Relaxed crystal structures

DyNiSi2 (Cmcm), relaxed in r2SCAN:
{"group": "Cmcm", "cell": {"a": 3.974, "b": 16.316, "c": 3.954}, "sites": [["Dy", "4c", 0, 0.1063, 0.25], ["Ni", "4c", 0, 0.3221, 0.25], ["Si", "4c", 0, 0.4598, 0.25], ["Si", "4c", 0, 0.7497, 0.25]]}

YNi2Si2 (I4/mmm), relaxed in r2SCAN:
{"group": "I4/mmm", "cell": {"a": 3.946, "c": 9.499}, "sites": [["Y", "2a", 0, 0, 0], ["Ni", "4d", 0, 0.5, 0.25], ["Si", "4e", 0, 0, 0.3719]]}

Ni2PtSi4 (R-3m), relaxed in r2SCAN:
{"group": "R-3m", "cell": {"a": 3.668, "c": 24.449}, "sites": [["Ni", "6c", 0, 0, 0.1029], ["Pt", "3a", 0, 0, 0], ["Si", "6c", 0, 0, 0.1964], ["Si", "6c", 0, 0, 0.3911]]}

Ni2PtSi4 (C2/m), relaxed in r2SCAN:
{"group": "C2/m", "cell": {"a": 11.145, "b": 3.692, "c": 4.737, "beta": 103.92}, "sites": [["Pt", "2a", 0, 0, 0], ["Ni", "4i", 0.2235, 0, 0.3309], ["Si", "4i", 0.4246, 0, 0.6438], ["Si", "4i", 0.1868, 0, 0.8276]]}
